Relaxed structures: Fm-3m MgO(100) on R-3m CuGaO2(01-12)

2 cells of MgO(100) on 1 of CuGaO2(01-12), with [011] along [2-1-10]; the film is strained by +1.0% and +0.0% in the plane and +0.0% along its normal. The learned potential PET-MAD placed the film on the substrate, for up to three pairs of terminations. DFT then relaxed up to 6 Å on each side of the interface, with the rest of the substrate held and the rest of the film rigid, and the same atoms of each slab alone.

The strained slab of Fm-3m MgO(100) alone (18 Mg and 18 O atoms), relaxed in r2SCAN+rVV10:
36
Lattice="2.96 0 0 0 5.9763 0 0 0 30.24" pbc="T T F"
O 1.481 2.958 6.722
O 1.481 5.946 6.722
Mg 0.001 1.464 6.763
Mg 0.001 4.452 6.763
O 0.001 1.464 8.843
Mg 1.481 2.958 8.837
O 0.001 4.452 8.843
Mg 1.481 5.946 8.837
Mg 0.001 1.464 10.935
O 1.481 2.958 10.934
Mg 0.001 4.452 10.935
O 1.481 5.946 10.934
O 0.002 1.464 13.029
Mg 1.482 2.958 13.029
O 0.002 4.452 13.029
Mg 1.482 5.946 13.029
Mg 0.002 1.464 15.12
O 1.482 2.958 15.12
Mg 0.002 4.452 15.12
O 1.482 5.946 15.12
O 0.002 1.464 17.212
Mg 1.482 2.958 17.212
O 0.002 4.452 17.212
Mg 1.482 5.946 17.212
Mg 2.959 1.464 19.306
O 1.48 2.958 19.289
Mg 2.959 4.452 19.306
O 1.48 5.946 19.289
O 2.959 1.463 21.377
Mg 1.479 2.958 21.395
O 2.959 4.452 21.377
Mg 1.479 5.946 21.395
Mg 2.959 1.464 23.478
O 1.479 2.958 23.495
Mg 2.959 4.452 23.478
O 1.479 5.946 23.495
